Relaxed structures: P63/mmc PtSb(10-10) on Pnma Co2Si(101)

4 cells of PtSb(10-10) on 3 of Co2Si(101), with [1-210] along [10-1]; the film is strained by +1.8% and −0.6% in the plane and −0.7% along its normal. The learned potential PET-MAD placed the film on the substrate, for up to three pairs of terminations. DFT then relaxed up to 6 Å on each side of the interface, with the rest of the substrate held and the rest of the film rigid, and the same atoms of each slab alone.

The interface (72 Co, 32 Pt, 32 Sb and 36 Si atoms), relaxed in r2SCAN+rVV10:
172
Lattice="0 8.4718 0 -10.9778 0 0 0 0 38.4" pbc="T T F"
Co -10.063 1.48 6.781
Co -6.404 1.48 6.781
Co -2.744 1.48 6.781
Si -8.233 5.409 6.978
Si -4.574 5.409 6.978
Si -0.915 5.409 6.978
Co -10.063 6.699 7.099
Co -6.404 6.699 7.099
Co -2.745 6.699 7.099
Co -8.232 0.106 7.157
Co -4.573 0.106 7.157
Co -0.913 0.106 7.157
Co -10.063 4.085 7.339
Co -6.404 4.085 7.339
Co -2.745 4.085 7.339
Si -8.233 2.569 7.503
Si -4.574 2.569 7.503
Si -0.914 2.569 7.503
Si -10.062 0.013 8.513
Si -6.403 0.013 8.513
Si -2.744 0.013 8.513
Co -8.233 6.841 8.826
Co -4.574 6.841 8.826
Co -0.914 6.841 8.826
Co -10.063 2.362 9.06
Co -6.404 2.362 9.06
Co -2.744 2.362 9.06
Co -8.234 4.197 9.114
Co -4.575 4.197 9.114
Co -0.916 4.197 9.114
Si -10.063 5.526 9.255
Si -6.404 5.526 9.255
Si -2.744 5.526 9.255
Co -8.233 0.713 9.642
Co -4.574 0.713 9.642
Co -0.915 0.713 9.642
Co -10.063 7.467 10.513
Co -6.404 7.467 10.513
Co -2.745 7.467 10.513
Si -8.233 2.667 10.824
Si -4.574 2.667 10.824
Si -0.914 2.667 10.824
Co -10.063 3.984 10.958
Co -6.404 3.984 10.958
Co -2.745 3.984 10.958
Co -8.234 5.801 11.016
Co -4.575 5.801 11.016
Co -0.915 5.801 11.016
Co -10.062 1.369 11.305
Co -6.403 1.369 11.305
Co -2.744 1.369 11.305
Si -8.233 8.101 11.648
Si -4.574 8.101 11.648
Si -0.915 8.101 11.648
Si -10.073 5.792 12.401
Si -6.403 5.82 12.379
Si -2.737 5.802 12.393
Co -8.241 4.08 12.717
Co -4.566 4.077 12.718
Co -0.919 4.074 12.729
Co -4.576 1.454 13.046
Co -10.066 8.109 13.048
Co -6.407 8.11 13.017
Co -2.74 8.101 13.045
Co -8.239 1.466 13.057
Co -0.909 1.468 13.061
Si -10.068 2.801 13.212
Si -6.403 2.789 13.178
Si -2.741 2.774 13.233
Co -8.245 6.433 13.557
Co -4.567 6.431 13.568
Co -0.911 6.425 13.59
Co -10.073 4.747 14.437
Co -6.416 4.733 14.367
Co -2.73 4.752 14.403
Si -0.909 8.409 14.741
Si -8.238 8.422 14.785
Si -4.588 8.394 14.774
Co -2.777 1.248 14.925
Co -10.051 1.305 14.944
Co -6.399 1.286 14.88
Co -4.532 3.073 14.939
Co -8.262 3.112 14.959
Co -0.928 3.082 14.99
Co -6.455 7.052 15.158
Co -10.028 7.085 15.255
Co -2.736 7.092 15.264
Si -4.555 5.345 15.59
Si -8.277 5.416 15.643
Si -0.913 5.357 15.637
Si -6.384 3.154 16.216
Si -2.778 2.974 16.442
Si -10.039 3.063 16.465
Co -1.007 1.304 16.675
Co -8.154 1.423 16.717
Co -4.602 1.355 16.732
Co -6.409 5.376 16.833
Si -6.426 0.02 16.86
Co -4.629 7.213 16.882
Co -0.888 7.274 16.909
Si -10.016 0.181 16.967
Co -2.749 5.39 16.991
Co -10.087 5.407 17.076
Co -8.227 7.246 17.08
Si -2.798 8.453 17.288
Co -0.96 3.707 17.459
Co -8.167 3.818 17.506
Co -4.591 3.768 17.466
Sb -6.323 2.11 18.766
Sb -1.04 5.829 18.871
Sb -6.052 6.326 18.985
Pt -10.038 7.494 19.014
Pt -4.417 0.134 19.13
Sb -0.693 1.666 19.078
Pt -10.04 3.72 19.186
Pt -4.785 4.152 20.006
Pt -7.533 8.305 20.043
Pt -2.057 3.799 20.108
Pt -7.548 4.124 20.121
Pt -1.939 8.115 20.201
Sb -3.552 1.807 21.028
Sb -8.935 1.937 21.008
Sb -8.918 6.163 21.05
Sb -3.396 6.103 21.178
Sb -6.178 4.049 22.397
Sb -0.739 3.974 22.371
Sb -6.275 8.293 22.352
Sb -0.701 8.213 22.463
Pt -10.281 1.873 23.374
Pt -4.809 1.891 23.441
Pt -10.283 6.085 23.404
Pt -4.818 6.226 23.453
Pt -7.561 1.936 23.591
Pt -2.068 1.872 23.581
Pt -2.058 6.082 23.631
Pt -7.56 6.188 23.572
Sb -8.919 4.016 24.689
Sb -3.43 4.016 24.689
Sb -8.919 8.252 24.689
Sb -3.43 8.252 24.689
Sb -6.174 1.899 25.916
Sb -0.685 1.899 25.916
Sb -6.174 6.135 25.916
Sb -0.685 6.135 25.916
Pt -10.296 4.015 27.075
Pt -7.543 4.017 27.074
Pt -4.807 4.015 27.075
Pt -2.054 4.017 27.074
Pt -10.296 8.251 27.075
Pt -7.543 8.253 27.074
Pt -4.807 8.251 27.075
Pt -2.054 8.253 27.074
Sb -8.92 1.897 28.215
Sb -3.431 1.897 28.215
Sb -8.92 6.133 28.215
Sb -3.431 6.133 28.215
Sb -6.173 4.013 29.527
Sb -0.684 4.013 29.527
Sb -6.173 8.249 29.527
Sb -0.684 8.249 29.527
Pt -10.285 1.892 30.543
Pt -7.555 1.896 30.539
Pt -4.796 1.892 30.543
Pt -2.066 1.896 30.539
Pt -10.285 6.128 30.543
Pt -7.555 6.132 30.539
Pt -4.796 6.128 30.543
Pt -2.066 6.132 30.539
Sb -8.917 4.014 31.719
Sb -3.428 4.014 31.719
Sb -8.917 8.25 31.719
Sb -3.428 8.25 31.719

The strained slab of P63/mmc PtSb(10-10) alone (32 Pt and 32 Sb atoms), relaxed in r2SCAN+rVV10:
64
Lattice="0 8.4718 0 -10.9778 0 0 0 0 25.92" pbc="T T F"
Sb -6.235 1.912 6.533
Sb -0.746 1.912 6.533
Sb -6.235 6.148 6.533
Sb -0.746 6.148 6.533
Pt -10.359 4.03 7.713
Pt -7.599 4.029 7.713
Pt -4.87 4.03 7.713
Pt -2.111 4.03 7.713
Pt -10.358 8.266 7.713
Pt -7.599 8.265 7.713
Pt -4.87 8.266 7.712
Pt -2.11 8.265 7.713
Sb -8.979 1.912 8.688
Sb -3.49 1.912 8.686
Sb -8.979 6.148 8.688
Sb -3.49 6.148 8.686
Sb -6.234 4.03 10.056
Sb -0.746 4.03 10.056
Sb -6.234 8.266 10.056
Sb -0.746 8.266 10.056
Pt -10.343 1.912 11.164
Pt -7.614 1.912 11.164
Pt -4.854 1.912 11.163
Pt -2.125 1.912 11.163
Pt -10.343 6.148 11.164
Pt -7.614 6.148 11.163
Pt -4.854 6.148 11.164
Pt -2.125 6.148 11.163
Sb -8.978 4.03 12.348
Sb -3.489 4.03 12.348
Sb -8.978 8.266 12.348
Sb -3.489 8.266 12.348
Sb -6.234 1.912 13.575
Sb -0.745 1.912 13.575
Sb -6.234 6.148 13.575
Sb -0.745 6.148 13.575
Pt -10.355 4.029 14.735
Pt -7.603 4.031 14.733
Pt -4.867 4.029 14.735
Pt -2.114 4.031 14.733
Pt -10.355 8.265 14.735
Pt -7.603 8.267 14.733
Pt -4.867 8.265 14.735
Pt -2.114 8.267 14.733
Sb -8.98 1.911 15.874
Sb -3.491 1.911 15.874
Sb -8.98 6.147 15.874
Sb -3.491 6.147 15.874
Sb -6.232 4.027 17.186
Sb -0.744 4.027 17.186
Sb -6.232 8.263 17.186
Sb -0.744 8.263 17.186
Pt -10.345 1.905 18.202
Pt -7.615 1.91 18.198
Pt -4.856 1.905 18.202
Pt -2.126 1.91 18.198
Pt -10.345 6.141 18.202
Pt -7.615 6.146 18.198
Pt -4.856 6.141 18.202
Pt -2.126 6.146 18.198
Sb -8.977 4.028 19.378
Sb -3.488 4.028 19.378
Sb -8.977 8.264 19.378
Sb -3.488 8.264 19.378

The interface (72 Co, 32 Pt, 32 Sb and 36 Si atoms), relaxed in r2SCAN+rVV10:
172
Lattice="0 8.4718 0 -10.9778 0 0 0 0 38.4" pbc="T T F"
Si -10.063 2.813 6.694
Si -6.404 2.813 6.694
Si -2.745 2.813 6.694
Co -8.233 1.147 6.984
Co -4.574 1.147 6.984
Co -0.915 1.147 6.984
Co -10.059 5.1 7.303
Co -6.399 5.1 7.303
Co -2.74 5.1 7.303
Co -8.233 6.932 7.288
Co -4.574 6.932 7.288
Co -0.915 6.932 7.288
Si -10.062 8.226 7.307
Si -6.403 8.226 7.307
Si -2.744 8.226 7.307
Co -8.234 3.404 7.793
Co -4.575 3.404 7.793
Co -0.915 3.404 7.793
Co -10.062 1.683 8.65
Co -6.403 1.683 8.65
Co -2.744 1.683 8.65
Si -8.232 5.392 8.92
Si -4.572 5.392 8.92
Si -0.913 5.392 8.92
Co -8.232 0.041 9.11
Co -4.573 0.041 9.11
Co -0.914 0.041 9.11
Co -10.063 6.737 9.096
Co -6.404 6.737 9.096
Co -2.745 6.737 9.096
Co -10.061 4.096 9.421
Co -6.402 4.096 9.421
Co -2.743 4.096 9.421
Si -8.232 2.35 9.801
Si -4.573 2.35 9.801
Si -0.914 2.35 9.801
Si -10.062 0.073 10.517
Si -6.403 0.073 10.517
Si -2.744 0.073 10.517
Co -8.233 6.806 10.837
Co -4.573 6.806 10.837
Co -0.914 6.806 10.837
Co -10.063 2.365 11.155
Co -6.404 2.365 11.155
Co -2.745 2.365 11.155
Co -8.232 4.192 11.169
Co -4.573 4.192 11.169
Co -0.914 4.192 11.169
Si -10.062 5.51 11.328
Si -6.403 5.51 11.328
Si -2.744 5.51 11.328
Co -8.233 0.681 11.678
Co -4.574 0.681 11.678
Co -0.915 0.681 11.678
Co -10.063 7.481 12.543
Co -6.404 7.477 12.54
Co -2.743 7.477 12.54
Si -8.232 2.655 12.87
Si -4.574 2.653 12.877
Si -0.916 2.655 12.87
Co -10.063 3.985 13.047
Co -6.4 3.983 13.037
Co -2.748 3.983 13.037
Co -8.231 5.803 13.044
Co -4.574 5.811 13.045
Co -0.917 5.803 13.044
Co -10.063 1.363 13.393
Co -6.399 1.366 13.395
Co -2.749 1.366 13.395
Si -8.234 8.107 13.724
Si -4.574 8.117 13.721
Si -0.913 8.107 13.724
Si -6.408 5.82 14.407
Si -2.739 5.82 14.408
Si -10.063 5.859 14.381
Co -8.232 4.048 14.779
Co -0.916 4.048 14.78
Co -4.574 4.065 14.766
Co -8.235 1.475 15.099
Co -4.574 1.457 15.143
Co -0.913 1.475 15.1
Co -10.063 8.12 15.145
Co -6.405 8.105 15.112
Co -2.743 8.105 15.112
Si -10.063 2.73 15.401
Si -6.413 2.76 15.376
Si -2.735 2.761 15.376
Co -8.24 6.411 15.594
Co -4.574 6.428 15.574
Co -0.907 6.41 15.595
Co -10.063 4.794 16.324
Co -6.408 4.797 16.41
Co -2.74 4.797 16.411
Si -8.311 8.376 16.686
Si -0.838 8.376 16.686
Si -4.574 8.374 16.823
Co -6.438 1.173 17.031
Co -2.711 1.173 17.03
Co -4.573 3.148 17.007
Co -8.327 3.132 17.051
Co -0.821 3.132 17.054
Co -10.064 1.286 17.221
Co -6.393 7.02 17.283
Co -2.755 7.021 17.283
Co -10.063 7.004 17.408
Si -8.33 5.365 17.627
Si -0.818 5.365 17.629
Si -4.574 5.518 17.678
Sb -6.47 3.299 18.61
Sb -2.677 3.299 18.611
Sb -7.177 8.279 19.186
Sb -1.97 8.279 19.187
Pt -8.714 1.968 19.481
Pt -0.434 1.966 19.495
Pt -5.956 5.711 19.776
Pt -3.192 5.711 19.777
Pt -8.688 6.256 19.857
Pt -0.46 6.255 19.862
Pt -5.911 1.596 20.518
Pt -3.238 1.596 20.52
Sb -10.055 4.03 20.789
Sb -10.062 8.407 21.038
Sb -4.573 7.817 21.229
Sb -4.576 3.883 21.326
Sb -7.392 6.001 22.28
Sb -1.754 5.997 22.284
Sb -7.505 1.814 22.497
Sb -1.639 1.816 22.496
Pt -8.736 3.961 23.462
Pt -0.424 3.957 23.501
Pt -5.988 3.914 23.627
Pt -3.17 3.915 23.625
Pt -8.707 8.118 23.561
Pt -5.968 8.118 23.569
Pt -3.181 8.118 23.567
Pt -0.443 8.118 23.563
Sb -10.066 1.788 24.736
Sb -4.577 1.788 24.736
Sb -10.066 6.024 24.736
Sb -4.577 6.024 24.736
Sb -7.321 3.906 25.963
Sb -1.832 3.906 25.963
Sb -7.321 8.142 25.963
Sb -1.832 8.142 25.963
Pt -8.691 1.789 27.121
Pt -5.954 1.786 27.122
Pt -3.202 1.789 27.121
Pt -0.465 1.786 27.122
Pt -8.691 6.025 27.121
Pt -5.954 6.022 27.122
Pt -3.202 6.025 27.121
Pt -0.465 6.022 27.122
Sb -10.067 3.905 28.261
Sb -4.578 3.905 28.261
Sb -10.067 8.14 28.261
Sb -4.578 8.14 28.261
Sb -7.32 1.785 29.574
Sb -1.831 1.785 29.574
Sb -7.32 6.021 29.574
Sb -1.831 6.021 29.574
Pt -8.702 3.904 30.586
Pt -5.943 3.899 30.59
Pt -3.213 3.904 30.586
Pt -0.455 3.899 30.59
Pt -8.702 8.14 30.586
Pt -5.943 8.135 30.59
Pt -3.213 8.14 30.586
Pt -0.455 8.135 30.59
Sb -10.064 1.786 31.766
Sb -4.575 1.786 31.766
Sb -10.064 6.022 31.766
Sb -4.575 6.022 31.766

The interface (72 Co, 32 Pt, 32 Sb and 36 Si atoms), relaxed in r2SCAN+rVV10:
172
Lattice="0 8.4718 0 -10.9778 0 0 0 0 40.32" pbc="T T F"
Co -8.232 3.285 7.439
Co -4.573 3.285 7.439
Co -0.913 3.285 7.439
Co -10.062 1.684 8.199
Co -6.402 1.684 8.199
Co -2.743 1.684 8.199
Si -8.233 5.34 8.434
Si -4.574 5.34 8.434
Si -0.914 5.34 8.434
Co -8.232 0.065 8.597
Co -4.572 0.065 8.597
Co -0.913 0.065 8.597
Co -10.063 6.662 8.624
Co -6.404 6.662 8.624
Co -2.744 6.662 8.624
Co -10.063 4.033 8.864
Co -6.404 4.033 8.864
Co -2.744 4.033 8.864
Si -8.232 2.279 9.355
Si -4.573 2.279 9.355
Si -0.914 2.279 9.355
Si -10.062 0.059 9.938
Si -6.402 0.059 9.938
Si -2.743 0.059 9.938
Co -8.233 6.818 10.298
Co -4.574 6.818 10.298
Co -0.914 6.818 10.298
Co -8.233 4.197 10.646
Co -4.574 4.197 10.646
Co -0.915 4.197 10.646
Co -10.063 2.379 10.662
Co -6.404 2.379 10.662
Co -2.745 2.379 10.662
Si -10.062 5.517 10.773
Si -6.403 5.517 10.773
Si -2.744 5.517 10.773
Co -8.233 0.678 11.157
Co -4.574 0.678 11.157
Co -0.915 0.678 11.157
Co -10.063 7.486 11.987
Co -6.404 7.486 11.987
Co -2.745 7.486 11.987
Si -8.233 2.653 12.365
Si -4.574 2.653 12.365
Si -0.914 2.653 12.365
Co -10.063 3.987 12.505
Co -6.404 3.987 12.505
Co -2.745 3.987 12.505
Co -8.234 5.813 12.527
Co -4.575 5.813 12.527
Co -0.916 5.813 12.527
Co -10.063 1.349 12.84
Co -6.404 1.349 12.84
Co -2.744 1.349 12.84
Si -8.233 8.101 13.173
Si -4.574 8.101 13.173
Si -0.915 8.101 13.173
Si -10.063 5.811 13.917
Si -6.404 5.805 13.927
Si -2.745 5.811 13.917
Co -8.23 4.09 14.248
Co -4.578 4.09 14.248
Co -0.915 4.093 14.236
Co -0.915 1.439 14.577
Co -8.232 1.453 14.569
Co -4.575 1.453 14.569
Co -10.063 8.096 14.565
Co -6.404 8.092 14.573
Co -2.744 8.096 14.565
Si -10.059 2.795 14.719
Si -6.404 2.788 14.742
Si -2.749 2.795 14.719
Co -8.239 6.425 15.106
Co -4.569 6.425 15.106
Co -0.915 6.44 15.095
Co -10.071 4.742 15.956
Co -6.404 4.746 15.971
Co -2.737 4.742 15.956
Si -8.225 8.402 16.274
Si -4.583 8.402 16.276
Si -0.915 8.407 16.343
Co -10.048 1.262 16.423
Co -2.76 1.262 16.423
Co -8.21 3.084 16.448
Co -4.598 3.084 16.448
Co -0.915 3.08 16.402
Co -6.404 1.274 16.452
Co -10.086 7.083 16.779
Co -6.404 7.09 16.781
Co -2.722 7.083 16.779
Si -8.213 5.38 17.183
Si -4.596 5.382 17.184
Si -0.915 5.469 17.187
Si -10.108 3.109 17.743
Si -2.7 3.108 17.742
Si -6.404 3.146 17.912
Co -8.163 1.443 18.22
Co -4.646 1.444 18.22
Co -0.915 1.438 18.196
Co -8.206 7.316 18.414
Co -4.602 7.317 18.416
Si -10.063 0.171 18.491
Si -2.745 0.173 18.49
Co -10.074 5.252 18.484
Co -2.734 5.251 18.484
Co -6.404 5.323 18.63
Co -0.917 7.313 18.613
Si -6.404 0.102 18.792
Sb -9.103 2.673 20.152
Sb -3.703 2.676 20.151
Sb -9.325 6.635 20.395
Sb -3.473 6.638 20.394
Pt -5.04 0.387 20.947
Pt -7.768 0.387 20.95
Pt -10.552 0.471 21.038
Pt -2.255 0.477 21.041
Pt -10.54 4.526 21.339
Pt -2.263 4.525 21.339
Pt -7.72 4.669 21.261
Pt -5.081 4.673 21.262
Sb -6.401 2.432 22.299
Sb -6.4 6.836 22.344
Sb -0.912 2.462 22.391
Sb -0.911 6.735 22.415
Sb -9.128 0.39 23.483
Sb -3.674 0.391 23.483
Sb -9.107 4.601 23.645
Sb -3.694 4.602 23.645
Pt -7.769 2.451 24.723
Pt -5.032 2.452 24.722
Pt -7.773 6.769 24.736
Pt -5.028 6.769 24.737
Pt -10.513 2.488 24.771
Pt -2.288 2.488 24.772
Pt -10.508 6.722 24.77
Pt -2.293 6.722 24.77
Sb -6.4 0.372 25.93
Sb -0.911 0.372 25.93
Sb -6.4 4.608 25.93
Sb -0.911 4.608 25.93
Sb -9.145 2.49 27.157
Sb -3.656 2.49 27.157
Sb -9.145 6.726 27.157
Sb -3.656 6.726 27.157
Pt -10.514 0.372 28.314
Pt -7.777 0.37 28.316
Pt -5.025 0.372 28.314
Pt -2.288 0.37 28.316
Pt -10.514 4.608 28.314
Pt -7.777 4.606 28.316
Pt -5.025 4.608 28.314
Pt -2.288 4.606 28.316
Sb -6.402 2.488 29.455
Sb -0.913 2.488 29.455
Sb -6.402 6.724 29.455
Sb -0.913 6.724 29.455
Sb -9.143 0.369 30.768
Sb -3.655 0.369 30.768
Sb -9.143 4.605 30.768
Sb -3.655 4.605 30.768
Pt -10.525 2.488 31.78
Pt -7.767 2.483 31.783
Pt -5.037 2.488 31.78
Pt -2.278 2.483 31.783
Pt -10.525 6.723 31.78
Pt -7.767 6.719 31.783
Pt -5.037 6.723 31.78
Pt -2.278 6.719 31.783
Sb -6.399 0.369 32.959
Sb -0.91 0.369 32.959
Sb -6.399 4.605 32.959
Sb -0.91 4.605 32.959
